Relaxed surfaces of NiCuNb6 (Pm-3)

Miller indices refer to the conventional cell with roughly a = 5.1 Å. A slab's termination, or an adsorbate's site, needn't be the most stable one. Unless it was free, the lattice is the bulk crystal's, which may come from another functional.

A (111) slab (8 Cu, 48 Nb and 8 Ni atoms), relaxed in r2SCAN:
64
Lattice="7.1914 0 0 0 12.4559 0 0 0 26.5236" pbc="T T F"
Cu -0.001 0.004 7.728
Nb 4.192 0.401 8.296
Nb 1.855 2.345 8.284
Nb 4.697 3.342 8.295
Nb 0.576 6.723 8.297
Nb 5.527 8.65 8.304
Nb 1.125 9.675 8.293
Ni 0.02 4.173 9.011
Ni 3.577 10.353 9.017
Nb 1.82 0.095 9.638
Nb 6.194 1.532 9.627
Nb 2.781 4.6 9.612
Nb 5.405 6.335 9.598
Nb 2.602 7.739 9.614
Nb 6.364 10.837 9.631
Cu 3.585 2.064 10.4
Cu 0.01 8.315 10.41
Nb 0.914 2.582 11.025
Nb 5.359 4.158 11
Nb 0.914 5.738 11.007
Nb 4.504 8.791 11.018
Nb 1.782 10.378 11.04
Nb 4.505 11.95 11.035
Ni 3.59 6.23 11.804
Ni 0.005 12.454 11.809
Nb 2.69 0.528 12.548
Nb 5.393 2.06 12.529
Nb 2.711 3.648 12.526
Nb 6.266 6.753 12.52
Nb 1.801 8.283 12.54
Nb 6.308 9.864 12.543
Cu 7.186 4.16 13.25
Cu 3.602 10.371 13.274
Nb 5.395 0.016 13.995
Nb 0.906 1.548 13.976
Nb 4.479 4.667 13.981
Nb 1.794 6.249 13.984
Nb 4.521 7.779 14.003
Nb 0.885 10.884 13.997
Ni 3.591 2.078 14.715
Ni 0.006 8.302 14.72
Nb 6.282 2.582 15.488
Nb 1.813 4.154 15.484
Nb 6.283 5.741 15.506
Nb 2.681 8.794 15.516
Nb 5.428 10.374 15.523
Nb 2.682 11.95 15.498
Cu 0.011 0.012 16.123
Cu 3.585 6.217 16.114
Nb 4.593 0.544 16.897
Nb 1.775 1.981 16.885
Nb 4.424 3.694 16.893
Nb 0.993 6.793 16.91
Nb 5.382 8.197 16.926
Nb 0.814 9.932 16.912
Ni 0.019 4.179 17.507
Ni 3.576 10.358 17.512
Nb 6.595 1.675 18.228
Nb 2.471 4.857 18.231
Nb 5.261 5.882 18.22
Nb 3.02 7.809 18.227
Nb 6.091 11.19 18.228
Nb 1.741 12.187 18.239
Cu 3.596 2.072 18.796

A (111) slab (4 Cu, 24 Nb and 4 Ni atoms, net moment 0.4 μB), relaxed in r2SCAN with the first 12 atoms held:
32
Lattice="7.1914 0 0 3.5957 6.228 0 0 0 25.797" pbc="T T F"
Nb 2.688 0.524 11.053
Nb 5.394 2.066 11.053
Nb 2.706 3.638 11.053
Ni 0 0 11.794
Nb 8.081 2.59 12.535
Nb 5.394 4.162 12.535
Nb 8.099 5.704 12.535
Cu 3.596 2.076 13.262
Nb 6.302 1.562 13.988
Nb 9.879 4.676 13.988
Nb 5.394 6.218 13.988
Ni 7.191 4.152 14.73
Cu 0 0 7.736
Nb 6.066 2.795 8.298
Nb 8.93 3.855 8.298
Nb 6.579 5.806 8.298
Ni 3.596 2.076 9.021
Nb 8.023 1.63 9.634
Nb 4.592 4.693 9.634
Nb 8.96 6.133 9.634
Cu 7.191 4.152 10.397
Nb 4.507 0.496 15.506
Nb 1.772 2.077 15.506
Nb 4.508 3.655 15.506
Cu 0 0 16.104
Nb 6.381 2.536 16.91
Nb 8.996 4.258 16.91
Nb 6.197 5.662 16.91
Ni 3.596 2.076 17.524
Nb 5.51 0.334 18.21
Nb 1.13 1.29 18.21
Nb 4.148 4.605 18.21

A (211) slab (5 Cu, 30 Nb and 5 Ni atoms), relaxed in r2SCAN:
40
Lattice="7.1914 0 0 0 8.8077 0 0 0 24.1324" pbc="T T F"
Nb 6.007 6.713 7.641
Nb 1.001 2.374 7.667
Nb 5.443 3.505 7.986
Nb 1.781 7.831 7.985
Cu 3.631 1.364 8.075
Ni 3.572 5.811 8.209
Nb 6.445 0.765 8.473
Nb 0.737 5.18 8.475
Nb 2.666 3.688 9.428
Nb 4.526 8.082 9.514
Nb 1.768 0.68 9.941
Nb 5.433 5.082 9.986
Cu 7.166 7.331 10.045
Ni 7.189 2.933 10.053
Nb 4.537 2.216 10.488
Nb 2.657 6.649 10.525
Nb 6.309 0.759 11.515
Nb 0.881 5.105 11.516
Nb 1.843 2.175 12.034
Ni 3.596 0 12.066
Cu 3.596 4.404 12.066
Nb 5.349 6.633 12.098
Nb 6.311 3.702 12.617
Nb 0.882 8.049 12.618
Nb 4.534 2.159 13.607
Nb 2.654 6.591 13.645
Cu 0.025 1.477 14.087
Nb 1.758 3.726 14.147
Ni 0.002 5.875 14.079
Nb 5.424 8.128 14.191
Nb 2.666 0.725 14.619
Nb 4.525 5.12 14.705
Nb 6.455 3.628 15.657
Nb 0.747 8.042 15.659
Ni 3.62 2.997 15.923
Nb 5.41 0.977 16.147
Nb 1.748 5.303 16.147
Cu 3.561 7.444 16.058
Nb 1.185 2.094 16.491
Nb 6.19 6.434 16.466

A (100) slab (3 Cu, 18 Nb and 3 Ni atoms, net moment 1.1 μB), relaxed in r2SCAN with the first 8 atoms held:
24
Lattice="5.0851 0 0 0 5.0851 0 0 0 28.7513" pbc="T T F"
Nb 0 2.543 12.475
Ni 0 0 13.734
Nb 2.543 1.259 13.734
Nb 2.543 3.827 13.734
Nb 0 2.543 14.992
Nb 1.259 0 16.276
Nb 3.827 0 16.276
Cu 2.543 2.543 16.276
Nb 0 2.543 7.468
Ni 0 0 8.621
Nb 2.543 1.303 8.704
Nb 2.543 3.782 8.704
Nb 0 2.543 9.875
Nb 1.272 0 11.181
Nb 3.813 0 11.181
Cu 2.543 2.543 11.201
Nb 0 2.543 17.569
Ni 0 0 18.766
Nb 2.543 1.252 18.791
Nb 2.543 3.833 18.791
Nb 0 2.543 20.202
Nb 1.228 0 21.157
Nb 3.857 0 21.157
Cu 2.543 2.543 21.209

A (210) slab (10 Cu, 60 Nb and 10 Ni atoms, net moment 8.1 μB), relaxed in r2SCAN:
80
Lattice="5.0851 0 0 0 22.7413 0 0 0 26.1507" pbc="T T F"
Ni 0 22.651 7.852
Nb 0 4.763 8.14
Nb 0 16.14 8.179
Nb 2.543 0.418 8.483
Nb 2.543 11.702 8.537
Cu 2.543 3.408 8.59
Nb 2.543 6.167 8.557
Cu 2.543 14.759 8.578
Nb 2.543 17.538 8.575
Nb 1.321 9.025 8.722
Nb 3.764 9.025 8.722
Nb 1.308 20.401 8.739
Nb 3.777 20.401 8.739
Nb 0 2.349 9.1
Nb 0 13.724 9.106
Ni 0 6.835 9.63
Ni 0 18.209 9.646
Nb 0 11.387 10.12
Nb 0 0.067 10.277
Nb 2.543 1.65 10.745
Nb 2.543 13.005 10.703
Nb 1.256 4.551 10.785
Nb 3.829 4.551 10.785
Nb 2.543 7.396 10.801
Nb 1.256 15.918 10.797
Nb 3.829 15.918 10.797
Nb 2.543 18.764 10.806
Cu 2.543 10.228 10.874
Cu 2.543 21.623 10.855
Nb 0 9.087 11.431
Nb 0 20.462 11.445
Ni 0 2.289 11.904
Ni 0 13.615 11.86
Nb 0 6.802 12.477
Nb 0 18.179 12.492
Nb 2.543 2.847 12.993
Nb 1.256 11.378 13.045
Nb 3.829 11.378 13.045
Nb 2.543 14.194 12.987
Cu 2.543 5.685 13.075
Cu 2.543 17.056 13.075
Nb 1.256 22.734 13.106
Nb 3.829 22.734 13.106
Nb 2.543 8.524 13.158
Nb 2.543 19.918 13.164
Nb 0 4.569 13.674
Nb 0 15.933 13.659
Ni 0 9.082 14.246
Ni 0 20.497 14.291
Nb 0 2.283 14.72
Nb 0 13.65 14.705
Cu 2.543 1.143 15.277
Cu 2.543 12.489 15.296
Nb 2.543 15.348 15.345
Nb 2.543 3.974 15.35
Nb 1.256 6.82 15.365
Nb 3.829 6.82 15.365
Nb 2.543 9.721 15.405
Nb 1.256 18.194 15.353
Nb 3.829 18.194 15.353
Nb 2.543 21.107 15.448
Nb 0 11.303 15.874
Nb 0 22.725 16.031
Ni 0 4.535 16.521
Ni 0 15.903 16.505
Nb 0 20.388 17.044
Nb 0 9.022 17.05
Nb 1.321 2.346 17.429
Nb 3.764 2.346 17.429
Nb 1.308 13.711 17.411
Nb 3.777 13.711 17.411
Nb 2.543 5.203 17.594
Cu 2.543 7.963 17.561
Nb 2.543 16.574 17.576
Cu 2.543 19.353 17.573
Nb 2.543 22.41 17.613
Nb 2.543 10.953 17.667
Nb 0 6.607 18.01
Nb 0 17.972 17.971
Ni 0 11.461 18.299

A (110) slab (3 Cu, 18 Nb and 3 Ni atoms), relaxed in r2SCAN with the first 8 atoms held:
24
Lattice="5.0851 0 0 0 7.1914 0 0 0 24.6772" pbc="T T F"
Ni 0 0 10.986
Cu 2.543 3.596 10.986
Nb 2.543 0.89 11.876
Nb 0 2.688 11.894
Nb 1.259 5.394 12.784
Nb 3.827 5.394 12.784
Nb 0 0.908 13.673
Nb 2.543 2.706 13.692
Cu 2.543 7.17 7.679
Ni 0 3.781 7.843
Nb 2.543 4.316 8.286
Nb 0 6.456 8.337
Nb 1.261 1.798 9.258
Nb 3.825 1.798 9.258
Nb 0 4.599 10.107
Nb 2.543 6.221 10.079
Ni 0 3.658 14.527
Cu 2.543 7.16 14.506
Nb 2.543 4.556 15.556
Nb 0 6.266 15.562
Nb 1.275 1.792 16.235
Nb 3.81 1.792 16.235
Nb 0 4.223 17.019
Nb 2.543 6.555 17.106

A (201) slab (10 Cu, 60 Nb and 10 Ni atoms, net moment 11.7 μB), relaxed in r2SCAN:
80
Lattice="5.0851 0 0 0 22.7413 0 0 0 26.1507" pbc="T T F"
Cu 2.543 1.221 7.67
Nb 2.543 7.846 8.14
Nb 2.543 19.232 8.114
Nb 0 0.699 8.529
Nb 0 17.769 8.546
Nb 0 6.418 8.567
Nb 0 12.124 8.551
Nb 1.222 3.422 8.726
Nb 3.863 3.422 8.726
Ni 0 9.155 8.699
Nb 1.203 14.775 8.735
Nb 3.882 14.775 8.735
Ni 0 20.467 8.725
Nb 2.543 10.147 9.079
Nb 2.543 21.514 9.083
Cu 2.543 5.663 9.648
Cu 2.543 17.036 9.628
Nb 2.543 12.484 10.127
Nb 2.543 1.087 10.243
Nb 0 10.886 10.732
Nb 0 5.127 10.799
Nb 1.267 7.94 10.808
Nb 3.818 7.94 10.808
Nb 0 16.508 10.794
Nb 1.267 19.302 10.806
Nb 3.818 19.302 10.806
Nb 0 22.239 10.757
Ni 0 2.252 10.866
Ni 0 13.634 10.886
Nb 2.543 3.391 11.408
Nb 2.543 14.762 11.393
Cu 2.543 10.242 11.881
Cu 2.543 21.586 11.908
Nb 2.543 5.712 12.492
Nb 2.543 17.084 12.493
Nb 0 9.651 13.043
Nb 0 21.015 13.049
Nb 1.263 1.141 13.088
Nb 3.822 1.141 13.088
Nb 0 3.994 13.108
Ni 0 6.822 13.075
Nb 1.263 12.504 13.063
Nb 3.822 12.504 13.063
Nb 0 15.371 13.102
Ni 0 18.193 13.075
Nb 2.543 7.933 13.659
Nb 2.543 19.302 13.658
Cu 2.543 14.8 14.243
Cu 2.543 3.403 14.27
Nb 2.543 10.254 14.742
Nb 2.543 21.624 14.757
Ni 0 0.01 15.264
Nb 1.267 5.705 15.343
Nb 3.818 5.705 15.343
Ni 0 11.392 15.285
Nb 1.267 17.084 15.345
Nb 3.818 17.084 15.345
Nb 0 2.759 15.419
Nb 0 8.518 15.351
Nb 0 14.147 15.393
Nb 0 19.878 15.356
Nb 2.543 12.558 15.908
Nb 2.543 1.161 16.024
Cu 2.543 7.982 16.503
Cu 2.543 19.35 16.523
Nb 2.543 3.498 17.072
Nb 2.543 14.872 17.068
Nb 1.222 10.222 17.424
Nb 3.863 10.222 17.424
Ni 0 15.919 17.426
Nb 1.203 21.611 17.416
Nb 3.882 21.611 17.416
Ni 0 4.49 17.452
Nb 0 1.521 17.6
Nb 0 7.227 17.584
Nb 0 12.946 17.622
Nb 0 18.617 17.604
Nb 2.543 5.799 18.011
Nb 2.543 17.154 18.037
Cu 2.543 12.424 18.481

A (312) slab (8 Cu, 48 Nb and 8 Ni atoms, net moment 2.6 μB), relaxed in r2SCAN:
64
Lattice="8.8077 0 0 -2.9359 10.9851 0 0 0 24.9934" pbc="T T F"
Nb 4.727 9.343 7.643
Nb 1.039 1.132 7.883
Nb 3.81 5.472 7.91
Cu -1.608 7.803 7.959
Ni 2.732 7.85 8.021
Nb 2.209 10.774 7.965
Nb 0.627 6.059 8.108
Nb -0.656 3.308 8.212
Nb 5.019 2.646 8.725
Nb 6.7 5.186 8.855
Cu 7.342 0.82 9.006
Nb 2.241 3.645 9.009
Nb 0.708 9.084 9.082
Ni 3.023 0.767 9.181
Nb -2.302 9.975 9.432
Nb 5.121 7.214 9.526
Nb 2.143 6.394 10.116
Nb 3.643 9.247 10.183
Nb 0.749 2.008 10.437
Ni 0.011 4.69 10.476
Cu 4.41 4.698 10.489
Nb -0.664 7.447 10.462
Nb 5.157 0.269 10.815
Nb 6.589 2.933 10.756
Nb 3.658 2.184 11.442
Nb -0.732 10.4 11.435
Nb 8.053 0.336 11.782
Nb 6.626 5.875 11.805
Ni 5.892 8.602 11.826
Cu 1.458 8.659 11.804
Nb 2.206 4.15 12.133
Nb 3.691 6.887 12.187
Nb -0.755 3.314 12.807
Nb 0.73 6.05 12.86
Cu 1.478 1.541 13.19
Ni 5.852 1.598 13.168
Nb 5.118 4.325 13.188
Nb 3.69 9.865 13.212
Nb -0.722 8.016 13.552
Nb 0.732 10.785 13.558
Nb 5.155 7.268 14.237
Nb -2.221 9.932 14.178
Nb 3.6 2.753 14.532
Ni 2.925 5.51 14.517
Cu 7.334 5.502 14.504
Nb 2.187 8.193 14.557
Nb 8.101 0.953 14.81
Nb 0.793 3.806 14.877
Nb 6.623 2.987 15.467
Nb 5.238 0.225 15.561
Ni -0.087 9.433 15.812
Nb 2.228 1.116 15.911
Nb 0.695 6.555 15.984
Cu 4.402 9.381 15.987
Nb 5.044 5.014 16.138
Nb 6.724 7.554 16.269
Nb 3.592 6.892 16.781
Nb 2.309 4.141 16.886
Ni 0.204 2.35 16.972
Cu 4.544 2.397 17.034
Nb -2.209 10.412 17.028
Nb -0.874 4.729 17.083
Nb 1.897 9.068 17.111
Nb 7.016 0.858 17.35

A (321) slab (8 Cu, 48 Nb and 8 Ni atoms), relaxed in r2SCAN:
64
Lattice="8.8077 0 0 2.9359 10.9851 0 0 0 24.9661" pbc="T T F"
Nb 3.477 1.687 7.574
Nb 8.013 9.956 7.776
Nb 1.058 0.308 7.934
Cu 1.287 3.147 7.879
Nb 2.385 5.678 7.916
Ni 5.76 3.204 8.116
Nb 7.902 4.905 8.083
Nb 6.637 7.729 8.194
Nb 3.512 8.3 8.746
Nb 5.163 5.785 8.858
Nb 9.545 7.326 9.019
Ni 5.836 10.177 9.044
Nb 8.062 1.891 9.09
Cu 10.348 10.194 9.063
Nb 5.083 0.994 9.43
Nb 3.632 3.792 9.491
Nb 9.48 4.564 10.078
Nb 2.158 1.759 10.164
Nb 8.105 9.011 10.41
Nb 6.698 3.51 10.473
Ni 2.916 6.293 10.504
Cu 7.332 6.286 10.469
Nb 5.122 8.042 10.719
Nb 3.661 10.773 10.8
Nb 6.628 0.554 11.444
Nb 10.992 8.786 11.413
Ni 8.799 2.335 11.786
Cu 4.428 2.377 11.821
Nb 5.127 5.123 11.806
Nb 6.572 10.62 11.759
Nb 2.189 4.101 12.131
Nb 9.547 6.862 12.1
Nb 6.619 7.668 12.835
Nb 8.068 4.907 12.866
Cu 4.379 9.393 13.145
Nb 2.236 1.15 13.207
Nb 3.681 6.647 13.16
Ni 8.816 9.435 13.181
Nb 8.051 0.23 13.522
Nb 6.624 2.983 13.553
Nb 5.147 0.997 14.166
Nb 3.686 3.727 14.247
Cu 1.475 5.484 14.497
Ni 5.891 5.477 14.462
Nb 10.917 8.259 14.493
Nb 9.51 2.759 14.556
Nb 6.65 10.011 14.802
Nb 8.135 7.206 14.888
Nb 5.176 7.978 15.475
Nb 3.725 10.775 15.536
Ni 2.971 1.592 15.922
Cu 7.267 1.575 15.903
Nb 8.071 4.444 15.947
Nb 9.553 9.878 15.876
Nb 3.644 5.985 16.108
Nb 5.296 3.469 16.22
Nb 2.171 4.041 16.772
Nb 9.713 6.865 16.883
Ni 3.048 8.566 16.85
Nb 4.813 0.477 17.032
Nb 6.422 6.092 17.05
Cu 7.52 8.623 17.087
Nb 0.795 1.813 17.19
Nb 5.331 10.083 17.392

A (221) slab (7 Cu, 42 Nb and 7 Ni atoms, net moment 2.4 μB), relaxed in r2SCAN with the first 20 atoms held:
56
Lattice="7.1914 0 0 3.5957 10.7872 0 0 0 26.2343" pbc="T T F"
Nb 8.989 10.176 11.208
Nb 8.099 3.293 11.645
Cu 7.191 5.993 11.636
Nb 6.283 8.693 11.628
Nb 5.394 1.81 12.064
Nb 0.89 0.297 12.492
Nb 2.706 5.696 12.475
Ni 3.596 8.39 12.484
Nb 5.394 4.183 12.903
Cu 3.596 0 13.331
Nb 2.688 2.7 13.323
Nb 8.099 8.087 13.34
Nb 5.394 6.604 13.759
Ni 7.191 2.397 14.179
Nb 8.081 5.091 14.187
Nb 9.897 10.491 14.17
Nb 5.394 8.977 14.598
Nb 4.504 2.094 15.035
Cu 3.596 4.794 15.026
Nb 2.688 7.494 15.018
Nb 6.66 2.104 7.573
Nb 8.265 7.481 7.679
Ni 7.192 4.845 7.834
Nb 1.736 0.253 8.114
Nb 9.731 10.053 8.288
Nb 4.288 4.581 8.365
Cu 3.586 7.306 8.412
Nb 1.812 2.865 8.749
Nb 4.603 1.571 9.091
Nb 6.316 7.025 9.059
Ni 7.262 9.566 9.156
Nb 1.839 5.331 9.554
Nb 6.208 3.864 9.911
Cu 7.178 1.186 10.024
Nb 4.427 9.322 10.009
Nb 8.99 7.778 10.408
Nb 2.686 0.906 10.732
Ni 3.591 3.564 10.833
Nb 4.538 6.25 10.757
Nb 1.762 0.577 15.424
Ni 7.191 7.191 15.793
Nb 6.218 4.527 15.896
Nb 8.051 9.817 15.868
Nb 1.798 3.025 16.226
Nb 6.344 1.455 16.729
Nb 4.592 6.828 16.72
Cu 3.617 9.587 16.771
Nb 8.974 5.509 17.071
Ni 3.564 1.153 17.379
Nb 4.295 3.67 17.478
Nb 6.211 9.095 17.577
Nb 8.931 7.903 17.823
Nb 1.238 0.969 18.166
Cu 7.196 3.565 18.17
Nb 6.545 6.286 18.249
Nb 8.807 10.55 18.431
